Relaxed structures from a DFT study of interstitial H in amorphous In-Zn oxide (In:Zn = 1:1)

They can include metastable forms and reference structures, such as a clean host or a free molecule. Learned potentials proposed many of the starting structures, and made any amorphous part.

A periodic cell (HIn36O90Zn36, charge -1), relaxed in r2SCAN:
163
Lattice="12.7732 0 0 0 12.7732 0 0 0 12.7732" pbc="T T T"
O 10.934 9.593 0.148
O 5.076 8.816 0.202
O 2.073 0.453 0.325
O 8.911 5.221 0.323
Zn 9.83 6.919 0.345
Zn 3.378 11.871 0.325
O 7.191 0.892 0.378
Zn 6.449 11.857 0.411
O 4.266 3.103 0.478
Zn 1.601 9.693 0.503
O 0.92 7.874 0.592
In 11.841 11.684 0.828
Zn 0.11 2.29 1.007
O 8.23 7.99 1.034
O 11.907 3.976 1.07
O 6.141 5.709 1.112
O 3.123 5.851 1.085
In 9.104 9.906 1.129
Zn 5.766 1.945 1.175
Zn 8.995 1.028 1.277
O 9.764 11.946 1.343
Zn 12.031 8.56 1.523
O 3.061 10.384 1.554
O 4.568 0.457 1.748
O 12.262 0.687 1.844
O 1.72 3.224 1.842
O 9.2 2.938 1.9
Zn 7.744 4.407 1.909
Zn 4.742 4.598 1.889
O 11.007 6.968 1.904
O 0.239 10.281 1.891
In 2.701 1.341 2.106
Zn 1.97 7.052 2.071
In 4.914 9.602 2.203
Zn 6.954 7.065 2.3
O 6.51 11.089 2.306
Zn 12.047 5.304 2.402
O 6.205 3.229 2.623
H 8.104 0.638 2.906
O 5.398 7.856 3.146
O 0.886 5.901 3.287
O 9.372 9.741 3.269
Zn 5.176 12.274 3.295
O 8.118 5.919 3.431
In 1.939 10.534 3.386
In 8.553 11.732 3.365
O 2.214 8.339 3.572
O 1.865 12.754 3.613
In 10.168 3.047 3.728
In 2.033 4.175 3.749
O 4.026 4.915 3.738
In 9.994 6.953 3.75
In 12.519 0.205 3.913
O 4.07 10.725 3.878
O 3.083 2.296 4.046
O 10.901 4.972 4.094
In 5.078 2.835 4.313
O 11.677 8.186 4.277
O 10.601 12.167 4.311
O 11.909 2.141 4.387
In 4.133 6.976 4.557
In 10.989 10.097 4.697
O 0.227 10.912 4.709
O 5.069 0.647 4.85
In 0.75 7.434 4.936
O 8.936 2.148 5.108
Zn 7.727 5.844 5.419
O 8.152 11.83 5.413
In 2.761 0.762 5.532
O 1.294 3.864 5.64
Zn 9.65 0.438 5.701
O 5.85 6.362 5.732
Zn 4.301 10.525 5.737
O 2.507 6.596 5.841
O 9.489 6.699 5.811
Zn 6.427 12.568 5.917
Zn 10.893 5.326 6.149
Zn 7.628 2.897 6.237
O 5.583 3.195 6.225
O 4.249 8.617 6.154
In 12.556 2.667 6.329
O 0.674 0.795 6.441
O 2.752 11.564 6.433
Zn 0.868 10.932 6.545
O 12.544 6.307 6.642
O 10.084 9.806 6.63
O 5.99 10.739 6.583
O 0.907 8.911 6.712
Zn 8.047 10.335 6.736
Zn 5.928 8.014 6.846
O 7.696 4.668 7.014
O 10.958 3.676 7.145
O 7.071 1.181 7.175
In 1.599 5.219 7.181
In 5.422 4.986 7.326
Zn 9.531 7.962 7.268
O 3.398 1.515 7.409
O 10.264 0.152 7.515
O 7.637 8.412 7.587
In 2.799 8.494 7.591
Zn 10.742 11.059 8.015
O 3.411 4.635 8.137
In 5.344 1.77 8.191
In 12.597 7.829 8.157
O 12.7 11.236 8.229
Zn 3.044 12.145 8.303
Zn 0.169 0.481 8.352
O 0.879 3.517 8.434
In 8.475 0.504 8.511
O 5.22 6.859 8.52
Zn 5.836 10.807 8.511
O 7.823 11.268 8.488
Zn 2.675 2.776 8.683
O 1.777 6.928 8.662
O 10.668 7.53 8.807
O 4.863 12.436 8.792
Zn 10.519 2.967 8.867
Zn 7.788 4.175 8.945
O 5.836 3.733 9.022
O 2.945 10.024 9.029
O 8.718 2.493 9.326
In 7.076 7.597 9.532
O 1.693 0.008 9.615
O 11.832 1.6 9.562
In 3.533 6.103 9.683
O 8.282 5.78 9.883
O 10.396 10.763 9.939
O 5.971 9.533 9.959
Zn 10.185 6.029 10.143
In 0.956 10.821 10.115
O 0.11 8.794 10.157
O 6.166 1.434 10.291
O 3.497 2.042 10.361
In 0.096 3.654 10.365
In 8.236 10.659 10.425
O 10.866 4.193 10.55
O 8.773 12.76 10.562
Zn 4.75 0.212 10.65
O 8.613 8.601 10.71
In 10.844 0.215 10.818
In 10.771 8.889 10.815
In 4.112 9.638 10.997
In 5.137 3.234 11.098
O 1.275 5.263 11.146
O 3.167 7.649 11.136
Zn 1.944 1.052 11.277
In 7.95 1.787 11.34
O 4.062 5.004 11.343
O 6.327 6.961 11.399
In 0.951 7.264 11.377
O 11.123 6.973 11.607
O 12.423 11.963 11.615
O 2.272 10.469 11.691
Zn 7.428 5.436 11.83
O 0.965 2.652 11.944
O 7.032 3.558 11.946
O 4.883 11.594 11.918
O 9.972 1.689 12.252
Zn 7.005 8.6 12.32
O 7.666 10.509 12.447
In 4.61 6.74 12.629
In 10.246 3.707 12.716
In 2.422 4.145 12.692

A periodic cell (HIn36O90Zn36, charge -1), relaxed in HSE06:
163
Lattice="12.7732 0 0 0 12.7732 0 0 0 12.7732" pbc="T T T"
O 10.907 9.611 0.14
O 5.059 8.811 0.212
O 2.085 0.486 0.325
O 7.175 0.9 0.364
O 4.287 3.14 0.43
O 8.889 5.19 0.352
Zn 9.755 6.921 0.392
Zn 3.391 11.909 0.365
Zn 6.453 11.852 0.41
Zn 1.584 9.739 0.534
O 0.936 7.897 0.552
In 11.812 11.683 0.825
Zn 0.132 2.301 0.993
O 11.885 3.95 1.081
O 6.139 5.719 1.125
O 3.136 5.88 1.052
O 8.193 8.028 1.05
In 9.092 9.925 1.128
Zn 5.737 1.944 1.165
Zn 8.974 1.035 1.267
O 9.754 11.962 1.335
Zn 12.018 8.542 1.431
O 3.054 10.415 1.569
O 4.525 0.491 1.78
O 12.288 0.676 1.824
O 9.201 2.92 1.929
O 1.743 3.229 1.851
Zn 7.744 4.396 1.935
Zn 4.749 4.595 1.879
O 10.993 6.972 1.923
O 0.205 10.293 1.886
In 2.652 1.328 2.145
Zn 1.954 7.057 2.051
In 4.886 9.59 2.207
Zn 6.941 7.071 2.319
O 6.459 11.074 2.286
Zn 12.043 5.303 2.386
O 6.192 3.212 2.622
H 8.028 0.603 2.92
O 5.364 7.854 3.161
O 0.885 5.891 3.258
O 9.362 9.781 3.255
Zn 5.139 12.252 3.291
O 8.128 5.936 3.442
In 1.915 10.53 3.392
In 8.551 11.739 3.378
O 2.137 8.37 3.542
O 1.84 12.743 3.635
In 10.178 3.025 3.735
O 4.027 4.891 3.719
In 2.04 4.189 3.761
In 10.019 6.906 3.777
In 12.497 0.178 3.877
O 4.042 10.698 3.888
O 3.059 2.283 4.072
O 10.91 4.94 4.099
In 5.058 2.79 4.29
O 11.646 8.166 4.341
O 10.592 12.153 4.302
O 11.9 2.097 4.387
In 4.154 6.932 4.569
In 10.97 10.086 4.693
O 0.201 10.908 4.712
O 5.056 0.622 4.85
In 0.746 7.434 4.916
O 8.953 2.134 5.106
Zn 7.744 5.843 5.433
O 8.14 11.817 5.416
In 2.756 0.753 5.556
O 1.274 3.867 5.633
Zn 9.646 0.417 5.704
O 5.859 6.356 5.731
O 2.483 6.531 5.727
Zn 4.294 10.491 5.74
O 9.509 6.673 5.83
Zn 6.417 12.552 5.928
Zn 7.626 2.865 6.222
O 5.609 3.183 6.168
Zn 10.925 5.316 6.17
O 4.213 8.581 6.206
In 12.559 2.655 6.3
O 2.744 11.557 6.446
O 0.701 0.822 6.486
Zn 0.854 10.931 6.545
O 10.085 9.813 6.626
O 5.975 10.724 6.596
O 12.577 6.302 6.654
O 0.906 8.901 6.727
Zn 8.041 10.334 6.754
Zn 5.919 7.992 6.869
O 7.699 4.638 7.003
O 10.999 3.659 7.15
O 7.066 1.164 7.187
In 1.628 5.226 7.155
In 5.458 4.946 7.29
Zn 9.543 7.97 7.265
O 3.421 1.534 7.403
O 10.248 0.139 7.519
O 7.642 8.411 7.584
In 2.775 8.578 7.636
Zn 10.752 11.057 8.024
O 3.446 4.661 8.082
In 5.349 1.743 8.2
In 12.619 7.801 8.165
O 12.712 11.242 8.244
Zn 3.037 12.127 8.324
Zn 0.194 0.486 8.379
In 8.48 0.507 8.512
O 0.921 3.588 8.483
O 5.312 6.806 8.513
Zn 5.845 10.81 8.53
O 7.819 11.277 8.513
O 1.843 6.946 8.645
Zn 2.697 2.803 8.667
O 10.695 7.515 8.796
O 4.856 12.432 8.796
Zn 10.548 2.96 8.88
Zn 7.782 4.159 8.941
O 5.827 3.701 8.992
O 2.924 10.066 9.058
O 8.736 2.486 9.316
In 7.093 7.605 9.537
O 1.698 0.002 9.647
O 11.85 1.605 9.57
In 3.629 6.111 9.623
O 8.269 5.773 9.869
O 10.415 10.72 9.937
O 5.927 9.509 9.955
Zn 10.164 6.026 10.148
In 0.933 10.832 10.136
O 0.125 8.765 10.161
O 6.178 1.423 10.284
O 3.518 2.047 10.347
In 0.124 3.745 10.386
In 8.295 10.674 10.426
Zn 4.75 0.221 10.646
O 10.888 4.197 10.557
O 8.817 12.77 10.554
O 8.595 8.623 10.686
In 10.86 0.275 10.834
In 10.768 8.859 10.814
In 4.12 9.668 11.024
In 5.139 3.244 11.074
O 3.256 7.656 11.077
O 1.256 5.321 11.222
Zn 1.955 1.094 11.277
In 7.946 1.783 11.326
O 4.065 5.018 11.298
In 1.138 7.341 11.339
O 6.35 6.967 11.406
O 10.971 6.981 11.64
O 12.388 11.967 11.622
O 2.248 10.422 11.684
Zn 7.444 5.431 11.816
O 0.988 2.701 11.932
O 7.033 3.559 11.88
O 4.863 11.611 11.929
O 9.952 1.721 12.242
Zn 6.994 8.627 12.308
O 7.68 10.527 12.428
In 4.643 6.731 12.615
In 10.242 3.719 12.718
In 2.441 4.169 12.694

A periodic cell (HIn36O90Zn36, charge -1), relaxed in r2SCAN:
163
Lattice="12.7732 0 0 0 12.7732 0 0 0 12.7732" pbc="T T T"
O 10.968 9.59 0.148
O 8.976 5.229 0.191
O 5.118 8.806 0.192
O 2.08 0.442 0.325
Zn 3.396 11.863 0.338
O 7.192 0.869 0.385
Zn 9.881 6.915 0.367
Zn 6.475 11.82 0.409
O 4.278 3.077 0.45
Zn 1.63 9.68 0.499
O 0.95 7.864 0.608
In 11.874 11.682 0.827
Zn 0.125 2.293 1.026
O 8.265 7.973 1.027
O 11.902 3.961 1.136
O 6.162 5.659 1.123
O 3.158 5.836 1.097
In 9.139 9.888 1.138
Zn 5.705 1.849 1.18
Zn 9.014 1.002 1.27
O 9.793 11.934 1.34
Zn 7.565 4.152 1.409
Zn 12.064 8.562 1.538
O 3.085 10.363 1.558
O 4.526 0.395 1.761
O 9.162 2.935 1.821
O 1.745 3.222 1.846
O 12.296 0.68 1.851
Zn 4.73 4.585 1.911
O 11.036 6.984 1.931
O 0.269 10.28 1.892
In 2.676 1.315 2.124
Zn 2.001 7.044 2.083
In 4.935 9.581 2.206
Zn 6.999 6.992 2.316
O 6.524 11.079 2.314
Zn 12.048 5.322 2.443
O 6.156 3.162 2.583
H 8.133 0.63 2.897
O 5.375 7.798 3.089
O 0.91 5.9 3.299
O 9.405 9.744 3.28
Zn 5.188 12.253 3.312
In 1.953 10.526 3.389
In 8.571 11.724 3.368
O 8.154 6.137 3.578
O 2.228 8.337 3.582
O 1.865 12.745 3.629
In 10.109 3.104 3.673
In 2.047 4.173 3.757
O 4.045 4.894 3.761
In 10.021 7.016 3.804
In 12.519 0.218 3.928
O 4.085 10.707 3.885
O 3.085 2.287 4.051
O 10.897 4.987 4.112
In 5.084 2.831 4.32
O 11.717 8.208 4.303
O 10.608 12.173 4.32
O 11.842 2.149 4.362
In 4.156 6.972 4.562
In 11.013 10.114 4.717
O 0.243 10.919 4.72
O 5.081 0.648 4.851
In 0.782 7.432 4.952
O 8.911 2.171 5.067
O 8.158 11.852 5.414
In 2.762 0.772 5.543
Zn 7.769 5.928 5.479
O 1.292 3.854 5.639
Zn 9.652 0.478 5.682
Zn 4.308 10.539 5.748
O 5.852 6.379 5.761
O 2.536 6.576 5.844
O 9.567 6.721 5.903
Zn 6.438 12.589 5.931
Zn 7.618 2.914 6.209
O 5.575 3.201 6.24
Zn 10.914 5.33 6.178
O 4.256 8.631 6.152
In 12.525 2.673 6.287
O 0.669 0.813 6.419
O 2.767 11.581 6.45
O 10.097 9.837 6.645
O 5.997 10.758 6.595
Zn 0.893 10.927 6.552
O 12.58 6.303 6.66
O 0.948 8.913 6.725
Zn 8.061 10.356 6.734
Zn 5.935 8.038 6.848
O 7.695 4.677 7.003
O 7.086 1.206 7.19
O 10.959 3.673 7.161
In 1.624 5.206 7.184
In 5.43 5.002 7.341
Zn 9.564 8.003 7.315
O 3.415 1.512 7.422
O 10.273 0.184 7.5
O 7.65 8.432 7.583
In 2.837 8.494 7.616
Zn 10.765 11.095 8.013
In 5.361 1.8 8.211
O 3.431 4.63 8.158
In 12.635 7.832 8.166
O 12.723 11.253 8.231
Zn 0.201 0.497 8.342
Zn 3.082 12.17 8.313
O 0.9 3.511 8.433
In 8.494 0.517 8.514
O 5.216 6.884 8.533
Zn 5.854 10.829 8.522
O 7.843 11.281 8.489
Zn 2.691 2.772 8.697
O 1.804 6.927 8.666
O 10.711 7.562 8.841
O 4.901 12.468 8.817
Zn 10.546 2.952 8.882
Zn 7.837 4.173 8.897
O 2.988 10.036 9.039
O 5.875 3.759 9.053
O 8.737 2.502 9.361
In 7.083 7.627 9.519
O 1.717 0.021 9.616
O 11.854 1.591 9.567
In 3.537 6.104 9.704
O 8.334 5.796 9.821
O 10.416 10.78 9.94
O 6.001 9.55 9.967
Zn 10.24 6.044 10.148
In 0.99 10.83 10.117
O 0.148 8.809 10.162
O 6.176 1.478 10.342
O 3.514 2.053 10.375
In 0.134 3.651 10.357
In 8.254 10.657 10.425
O 10.909 4.2 10.543
O 8.78 12.761 10.564
Zn 4.763 0.233 10.675
O 8.646 8.598 10.697
In 10.864 0.195 10.812
In 10.806 8.902 10.816
In 4.138 9.633 11.01
In 5.165 3.246 11.136
O 1.313 5.26 11.143
O 3.184 7.648 11.158
Zn 1.957 1.055 11.287
In 7.975 1.781 11.364
O 4.095 5.01 11.357
O 6.365 6.943 11.386
In 0.935 7.256 11.395
O 11.2 6.981 11.611
O 12.45 11.958 11.614
Zn 7.529 5.439 11.669
O 2.3 10.476 11.698
O 4.907 11.596 11.922
O 0.968 2.656 11.959
O 7.078 3.567 12.082
O 10.004 1.675 12.241
Zn 7.05 8.576 12.327
O 7.704 10.492 12.451
In 4.651 6.73 12.637
In 10.312 3.696 12.688
In 2.443 4.138 12.696

A periodic cell (HIn36O90Zn36, charge -1), relaxed in HSE06:
163
Lattice="12.7732 0 0 0 12.7732 0 0 0 12.7732" pbc="T T T"
O 10.943 9.615 0.14
O 8.949 5.191 0.229
O 5.101 8.8 0.203
O 2.094 0.478 0.322
O 7.175 0.871 0.368
O 4.289 3.114 0.411
Zn 9.801 6.912 0.415
Zn 6.475 11.813 0.411
Zn 3.402 11.896 0.369
Zn 1.61 9.73 0.535
O 0.972 7.888 0.559
In 11.845 11.678 0.824
Zn 0.145 2.303 1.013
O 8.227 8.011 1.041
O 6.165 5.667 1.138
O 3.174 5.868 1.067
In 9.127 9.904 1.137
Zn 5.676 1.849 1.161
O 11.873 3.929 1.151
Zn 8.993 0.999 1.253
O 9.784 11.947 1.333
Zn 7.557 4.127 1.407
Zn 12.052 8.538 1.431
O 3.078 10.396 1.574
O 4.489 0.429 1.79
O 12.321 0.666 1.827
O 9.159 2.905 1.843
O 1.764 3.226 1.859
Zn 4.736 4.583 1.902
O 11.023 6.989 1.949
O 0.234 10.287 1.889
Zn 1.982 7.049 2.062
In 2.633 1.306 2.157
In 4.904 9.568 2.212
Zn 6.985 7.007 2.338
O 6.471 11.058 2.296
Zn 12.04 5.319 2.425
O 6.141 3.142 2.576
H 8.047 0.588 2.909
O 5.338 7.798 3.109
O 0.907 5.889 3.268
O 9.397 9.784 3.266
Zn 5.149 12.23 3.308
In 1.927 10.521 3.395
In 8.567 11.729 3.382
O 8.163 6.192 3.602
O 2.153 8.365 3.553
O 1.84 12.735 3.646
In 10.12 3.08 3.668
O 4.045 4.866 3.743
In 2.05 4.186 3.774
In 10.049 6.977 3.834
In 12.498 0.191 3.886
O 4.054 10.679 3.897
O 3.059 2.273 4.078
O 10.898 4.955 4.113
O 11.841 2.111 4.348
In 5.062 2.786 4.294
O 10.601 12.161 4.31
O 11.69 8.19 4.374
In 4.173 6.926 4.574
In 10.996 10.105 4.713
O 0.219 10.917 4.724
O 5.068 0.622 4.851
In 0.779 7.43 4.934
O 8.935 2.156 5.061
O 8.147 11.836 5.417
Zn 7.788 5.937 5.496
In 2.755 0.762 5.565
O 1.27 3.853 5.638
Zn 9.648 0.454 5.685
O 2.508 6.503 5.727
O 5.858 6.372 5.759
Zn 4.298 10.503 5.753
O 9.593 6.691 5.93
Zn 6.428 12.571 5.941
In 12.522 2.654 6.247
Zn 7.619 2.881 6.186
O 5.602 3.183 6.181
Zn 10.947 5.316 6.2
O 4.216 8.593 6.211
O 0.692 0.837 6.463
O 2.76 11.576 6.463
O 10.101 9.844 6.641
O 5.981 10.741 6.605
Zn 0.878 10.93 6.553
O 12.615 6.297 6.676
O 0.945 8.904 6.743
Zn 8.055 10.351 6.751
Zn 5.924 8.015 6.871
O 7.701 4.645 6.986
O 7.083 1.191 7.199
O 11.004 3.651 7.168
In 1.651 5.21 7.163
In 5.471 4.958 7.298
Zn 9.58 8.009 7.312
O 3.435 1.53 7.418
O 10.258 0.17 7.503
O 7.656 8.429 7.577
In 2.809 8.589 7.668
Zn 10.775 11.091 8.023
O 3.471 4.656 8.098
In 5.368 1.777 8.215
In 12.657 7.803 8.176
O 12.734 11.256 8.248
Zn 3.077 12.165 8.331
Zn 0.22 0.502 8.369
In 8.499 0.52 8.513
O 0.947 3.59 8.497
O 5.323 6.827 8.524
Zn 5.863 10.833 8.536
O 7.841 11.29 8.51
Zn 2.712 2.798 8.685
O 1.875 6.949 8.66
O 10.739 7.552 8.834
O 4.899 12.469 8.818
Zn 10.579 2.942 8.899
Zn 7.834 4.159 8.885
O 5.869 3.73 9.022
O 2.971 10.087 9.073
O 8.753 2.498 9.35
In 7.106 7.633 9.524
O 1.722 0.019 9.645
O 11.865 1.584 9.576
In 3.653 6.111 9.636
O 8.319 5.782 9.814
O 10.435 10.75 9.945
O 5.964 9.53 9.961
In 0.97 10.847 10.14
Zn 10.214 6.045 10.159
O 0.166 8.784 10.167
O 6.185 1.477 10.335
O 3.535 2.058 10.362
In 0.161 3.755 10.388
In 8.303 10.673 10.424
O 10.927 4.205 10.554
O 8.813 12.77 10.553
Zn 4.765 0.244 10.669
O 8.628 8.624 10.668
In 10.873 0.232 10.82
In 10.803 8.877 10.817
In 4.153 9.668 11.037
In 5.166 3.253 11.114
O 3.288 7.657 11.09
O 1.29 5.325 11.235
Zn 1.964 1.101 11.286
O 4.101 5.024 11.312
In 1.166 7.348 11.343
In 7.971 1.779 11.351
O 6.389 6.949 11.393
O 11.022 6.997 11.65
O 12.421 11.96 11.622
Zn 7.541 5.431 11.664
O 2.28 10.427 11.692
O 0.99 2.708 11.949
O 4.886 11.614 11.931
O 7.069 3.56 12.05
O 9.985 1.701 12.225
Zn 7.039 8.604 12.315
O 7.716 10.509 12.434
In 4.689 6.719 12.625
In 10.306 3.701 12.689
In 2.457 4.166 12.705
